Relaxed surfaces of Sc7B8O3 (P-3m1)

Miller indices refer to the conventional cell with roughly a = 3.2 Å, c = 21.4 Å. A slab's termination, or an adsorbate's site, needn't be the most stable one. Unless it was free, the lattice is the bulk crystal's, which may come from another functional.

A (0001) slab (8 B, 3 O and 7 Sc atoms), relaxed in r2SCAN with the first 10 atoms held:
18
Lattice="3.1292 0 0 -1.5646 2.71 0 0 0 35.5101" pbc="T T F"
B 1.565 0.903 12.741
B 0 1.807 12.682
Sc 0 0 14.431
O 0 1.807 15.78
Sc 1.565 0.903 17.116
B 0 0 18.779
B 0 1.807 18.914
Sc 1.565 0.903 20.562
O 0 0 21.92
Sc 0 1.807 23.278
Sc 0 0 7.445
B 1.565 0.903 9.162
B 0 1.807 9.162
Sc 0 0 10.942
B 1.565 0.903 24.908
B 0 0 24.982
Sc 0 1.807 26.955
O 1.565 0.903 27.758

A (0001) slab (16 B, 6 O and 14 Sc atoms), relaxed in r2SCAN:
36
Lattice="3.1292 0 0 0 5.42 0 0 0 36.8594" pbc="T T F"
O 0 0.021 7.746
Sc 1.565 4.593 8.678
Sc 0 1.72 8.779
B 1.565 0.893 10.476
B 1.565 2.723 10.518
B 0 3.611 10.496
B 0 5.406 10.639
Sc 0 1.807 12.227
Sc 1.565 4.515 12.25
O 1.565 0.905 13.601
O 0 3.607 13.605
Sc 0 0.005 14.934
Sc 1.565 2.708 14.94
B 0 1.806 16.629
B 1.565 4.517 16.637
B 1.565 0.902 16.692
B 0 3.615 16.686
Sc 0 0.001 18.431
Sc 1.565 2.709 18.429
B 1.565 0.904 20.23
B 0 1.808 20.167
B 0 3.613 20.223
B 1.565 4.515 20.173
Sc 0 0.002 21.919
Sc 1.565 2.705 21.925
O 0 1.805 23.258
O 1.565 4.523 23.254
Sc 1.565 0.903 24.632
Sc 0 3.615 24.609
B 1.565 2.724 26.221
B 0 5.408 26.342
B 0 1.817 26.384
B 1.565 4.519 26.364
Sc 1.565 0.99 28.08
Sc 0 3.537 28.182
O 1.565 2.689 29.113

A (01-16) slab (40 B, 15 O and 35 Sc atoms), relaxed in r2SCAN:
90
Lattice="3.1292 0 0 0 27.3241 0 0 0 24.3734" pbc="T T F"
B 1.565 16.657 7.639
B 1.565 1.449 7.694
B 0 9.062 7.663
Sc 0 14.839 7.73
Sc 1.565 19.254 7.747
B 0 21.171 7.701
O 0 5.551 7.802
Sc 1.565 7.219 7.764
O 1.565 13.154 7.77
O 1.565 25.272 7.822
Sc 0 26.927 7.787
Sc 0 11.582 7.918
Sc 1.565 3.959 7.955
Sc 0 23.672 7.974
B 0 17.274 8.137
B 0 2.046 8.197
B 1.565 9.662 8.169
B 1.565 21.73 8.219
B 0 18.366 9.612
B 0 3.077 9.714
B 1.565 10.696 9.683
B 1.565 22.821 9.704
O 0 14.817 9.948
Sc 1.565 1.193 10.021
O 1.565 7.194 9.972
Sc 0 8.824 9.99
Sc 1.565 16.458 9.95
Sc 0 20.867 10.038
O 0 26.902 9.999
Sc 0 5.579 10.091
Sc 1.565 13.211 10.054
Sc 1.565 25.293 10.109
B 1.565 3.731 10.348
B 0 11.356 10.314
B 1.565 18.945 10.301
B 0 23.415 10.378
B 0 12.317 11.849
B 1.565 19.972 11.809
B 1.565 4.691 11.883
B 0 24.429 11.873
Sc 0 2.836 12.144
Sc 1.565 10.469 12.105
Sc 0 18.079 12.056
O 1.565 1.205 12.215
O 0 8.824 12.187
Sc 0 14.812 12.229
O 1.565 16.443 12.158
Sc 1.565 22.486 12.187
Sc 1.565 7.179 12.268
Sc 0 26.893 12.317
B 0 5.332 12.524
B 1.565 12.957 12.49
B 0 20.543 12.5
B 1.565 25 12.564
B 1.565 13.917 14.026
B 0 21.557 13.996
B 0 6.293 14.06
B 1.565 26.027 14.072
Sc 1.565 4.437 14.319
Sc 0 12.069 14.282
Sc 1.565 19.679 14.264
Sc 0 24.105 14.336
Sc 1.565 1.19 14.423
O 0 2.831 14.425
Sc 0 8.824 14.384
O 1.565 10.454 14.401
Sc 1.565 16.455 14.352
O 0 18.07 14.375
B 1.565 6.952 14.69
B 0 14.571 14.659
B 1.565 22.151 14.669
B 0 26.607 14.761
B 0 0.375 16.237
B 1.565 7.986 16.205
B 0 15.602 16.177
B 1.565 23.242 16.155
Sc 1.565 13.689 16.419
Sc 0 21.3 16.4
Sc 0 6.066 16.455
Sc 0 2.809 16.644
O 1.565 4.494 16.603
Sc 1.565 10.429 16.609
O 0 12.097 16.572
Sc 0 18.045 16.587
O 1.565 19.7 16.551
Sc 1.565 25.718 16.627
B 1.565 0.991 16.735
B 0 8.586 16.71
B 1.565 16.199 16.68
B 0 23.801 16.672

A (01-13) slab (40 B, 15 O and 35 Sc atoms), relaxed in r2SCAN with the first 46 atoms held:
90
Lattice="3.1292 0 0 -1.5646 23.4161 0 0 0 30.086" pbc="T T F"
Sc 0 8.301 11.84
B 0 23.352 12.048
B 1.565 10.174 12.11
Sc 0 1.882 12.29
B 1.565 3.828 12.533
B 0 17.006 12.47
Sc 1.565 18.879 12.74
B 0 10.613 12.911
O 0 20.445 13.123
Sc 1.565 12.473 13.185
B 0 4.197 13.36
Sc 1.565 22.024 13.502
Sc 1.565 6.096 13.62
O 0 14.06 13.561
B 1.565 0.507 13.762
Sc 1.565 15.647 13.937
O 0 7.675 13.998
B 0 17.507 14.211
Sc 1.565 9.241 14.382
B 0 0.876 14.589
B 0 11.115 14.651
Sc 1.565 2.823 14.832
B 1.565 17.947 15.012
B 0 4.769 15.074
Sc 0 19.82 15.281
B 1.565 11.554 15.452
Sc 0 13.414 15.727
O 1.565 21.386 15.665
B 1.565 5.138 15.901
Sc 0 22.965 16.044
O 1.565 15.001 16.102
Sc 0 7.037 16.161
B 0 1.448 16.304
O 1.565 8.616 16.54
Sc 0 16.588 16.478
B 1.565 18.448 16.753
Sc 0 10.182 16.923
B 1.565 1.817 17.13
B 1.565 12.056 17.193
Sc 0 3.764 17.373
B 1.565 5.71 17.616
B 0 18.888 17.553
Sc 1.565 20.761 17.823
B 0 12.495 17.993
O 0 22.327 18.206
Sc 1.565 14.355 18.268
B 1.565 2.213 7.765
B 0 2.317 8.22
Sc 1.565 4.368 8.626
O 0 5.86 8.863
Sc 1.565 7.437 9.287
B 0 9.227 9.704
Sc 1.565 0.892 9.771
B 0 2.86 9.999
Sc 0 17.976 10.321
B 1.565 9.646 10.354
O 1.565 19.485 10.555
Sc 0 11.53 10.683
B 1.565 3.265 10.806
O 1.565 13.119 10.994
Sc 0 21.067 10.989
Sc 0 5.156 11.079
B 1.565 22.948 11.272
O 1.565 6.761 11.402
Sc 0 14.664 11.424
B 1.565 16.559 11.681
B 0 6.12 18.388
Sc 0 0.516 18.565
Sc 1.565 8.012 18.676
O 0 15.901 18.704
B 1.565 2.402 18.852
Sc 1.565 17.505 19.007
O 0 9.554 19.11
B 0 19.366 19.306
Sc 1.565 11.131 19.424
B 0 2.817 19.656
B 0 13.013 19.744
Sc 1.565 4.779 19.888
B 1.565 19.796 20.098
B 1.565 13.425 20.399
Sc 0 21.732 20.408
O 1.565 23.294 20.71
Sc 0 15.199 20.822
Sc 1.565 1.334 21.032
O 1.565 16.775 21.229
B 0 3.369 21.44
Sc 0 18.253 21.466
B 1.565 3.484 21.897
B 1.565 20.259 21.921
B 0 20.374 22.373

A (10-18) slab (48 B, 18 O and 42 Sc atoms), relaxed in r2SCAN:
108
Lattice="3.1292 0 0 0 30.8584 0 0 0 25.786" pbc="T T F"
Sc 1.565 11.138 7.657
B 1.565 13.725 7.66
B 0 4.962 7.823
Sc 0 2.348 7.861
O 1.565 8.991 8.006
Sc 0 15.629 7.965
Sc 1.565 24.418 7.999
B 1.565 27.036 7.976
B 0 13.095 8.06
B 0 18.247 8.137
O 0 0.219 8.201
Sc 1.565 6.817 8.154
B 1.565 4.324 8.297
O 1.565 22.283 8.344
Sc 0 28.891 8.321
B 0 26.397 8.45
Sc 1.565 20.089 8.468
B 1.565 17.605 8.628
B 0 11.75 9.381
Sc 0 9.291 9.466
B 1.565 2.966 9.575
Sc 1.565 0.504 9.672
B 0 25.032 9.716
O 0 7.09 9.818
Sc 0 22.566 9.811
B 1.565 16.24 9.873
Sc 1.565 13.701 10.009
O 1.565 29.161 9.989
B 1.565 11.191 10.085
O 0 20.367 10.135
Sc 0 4.853 10.203
B 0 2.429 10.321
Sc 1.565 26.916 10.346
Sc 0 18.112 10.503
B 1.565 24.492 10.462
B 0 15.641 10.56
B 1.565 9.885 11.325
Sc 1.565 7.412 11.432
B 0 1.06 11.502
B 1.565 23.118 11.64
Sc 0 29.478 11.609
Sc 1.565 20.676 11.749
O 1.565 5.205 11.78
B 0 14.327 11.83
Sc 0 11.822 11.923
O 0 27.257 11.935
B 0 9.3 12.009
Sc 1.565 2.97 12.135
O 1.565 18.455 12.079
B 1.565 0.518 12.235
Sc 0 25.021 12.277
Sc 1.565 16.204 12.406
B 0 22.578 12.376
B 1.565 13.747 12.529
B 0 7.987 13.257
Sc 0 5.529 13.38
B 1.565 30.014 13.41
Sc 1.565 27.571 13.509
B 0 21.216 13.551
O 0 3.279 13.707
Sc 0 18.764 13.651
B 1.565 12.433 13.777
Sc 1.565 9.912 13.863
O 1.565 25.335 13.851
Sc 0 1.058 14.037
B 1.565 7.407 13.956
O 0 16.528 14.006
B 0 29.474 14.146
Sc 1.565 23.114 14.177
B 1.565 20.674 14.284
Sc 0 14.322 14.354
B 0 11.849 14.461
B 1.565 6.093 15.226
Sc 1.565 3.622 15.283
B 0 28.1 15.324
Sc 0 25.676 15.44
B 1.565 19.305 15.465
Sc 1.565 16.88 15.583
O 1.565 1.367 15.651
B 0 10.542 15.701
Sc 0 8.032 15.777
O 0 23.432 15.797
B 0 5.493 15.913
O 1.565 14.644 15.968
Sc 1.565 30.026 15.975
Sc 0 21.23 16.114
B 1.565 27.56 16.07
B 0 18.768 16.211
Sc 1.565 12.443 16.32
B 1.565 9.984 16.405
B 0 4.129 17.158
Sc 0 1.645 17.318
B 1.565 26.195 17.336
O 0 30.309 17.442
B 0 17.41 17.489
Sc 1.565 23.701 17.465
B 1.565 3.487 17.649
Sc 0 14.917 17.632
O 1.565 21.515 17.585
B 1.565 8.639 17.726
Sc 1.565 6.104 17.821
O 0 12.743 17.78
B 0 25.556 17.81
Sc 0 28.174 17.787
Sc 1.565 19.385 17.925
B 1.565 16.772 17.963
B 0 8.009 18.126
Sc 0 10.596 18.129
